Mn4GaAlN2 (P-6m2)

Mn4GaAlN2 was derived from Ti4GaAlN2 (P-6m2; itself a constructed crystal) by replacing Ti by Mn.

How was it computed?
Structure relaxed by PBEsol in the program VASP. Also run on that structure: the hybrid HSE06 (VASP). Relaxed separately: the machine-learned potential PET-OMat-S and r2SCAN (VASP).

Computing times, on virtual CPUs of a shared Intel Xeon server
Method | k-points | One run
PBEsol (VASP) | 14×14×3 | not given
r2SCAN (VASP) | 14×14×3 | not given
HSE06 (VASP) | 8×8×2 | not given
RPA@PBEsol (VASP) | n/a | not given
PET-OMat-S | n/a | under 1 s on 1 CPU
PBEsol+DMFT (w2dynamics) | 22×22×4 | 14 min on 8 CPUs
One run is the wall time to compute the 8-atom cell from scratch, at fixed geometry with those k-points, plus any analysis of its bands, orbitals and charges, which differs between methods. The RPA's time for a cell covers about twenty starts of its program, on the primitive cell and several k-meshes, which count as one run. DMFT's k-points and times are for primitive cells, which can have fewer atoms, and one run covers its bands and all the iterations of its loop.

The formation energy's elemental references include antiferromagnetic fcc Mn. The density of states is a broadened average over interpolated bands, and can be 20% or more from the value at the Fermi level itself. The spins were started parallel, and another order may lie lower.

Where are the atoms?
The crystal is hexagonal (P-6m2). Its primitive cell in extended XYZ format, in Å:
8
Lattice="2.7905 0 0 -1.3953 2.4167 0 0 0 12.3772" pbc="T T T"
N 1.395 0.806 3.079
N 1.395 0.806 9.298
Al 0 1.611 6.189
Mn 0 0 4.146
Mn 0 0 8.231
Mn 0 1.611 2.013
Mn 0 1.611 10.364
Ga 0 0 0

What is known of its stability?
At 0 K, PET-OMat-S finds no imaginary vibration in a supercell of 32 atoms. The RPA's numerical error is about 5 meV per atom in a crystal with a clear gap and 15 in one without (40 in a magnetic metal), or at times three times that, so it doesn't resolve smaller differences. Its formation energies count from magnetic elements whose own energies can be 0.1 to 0.2 eV per atom off. In RPA@PBEsol (VASP), at the PBEsol geometry and so with some strain energy, this crystal's formation energy from the elements is −0.251 eV/atom.

What does the calculation predict?
Property | Method and value
Formation energy (eV/atom) | PBEsol gives −0.411, PET-OMat-S gives −0.346
Spin moment per atom (μB) | PBEsol gives 0.77, HSE06 gives 1.53, r2SCAN gives 1.49
Volume per atom (Å³) | PBEsol gives 10.43, PET-OMat-S gives 10.97
Bulk modulus (GPa) | PET-OMat-S gives 151
Density of states at E_F (states/eV per atom) | PBEsol gives 0.65, r2SCAN gives 0.54

It has no band gap in PBEsol, and the states at the Fermi level are mainly Mn d. Dynamical mean-field theory (PBEsol+DMFT in w2dynamics; U = 6.8 eV and J = 0.76 eV on Mn d; a static U of 6 eV on N p) describes the paramagnet at 600 K. Such results depend on U and J, and some true Mott insulators stay metals. The paramagnet is a bad metal, in which d electrons of Mn scatter too strongly to form quasiparticles, so it has no mass enhancement. It has unscreened d moments of up to 1.8 μB.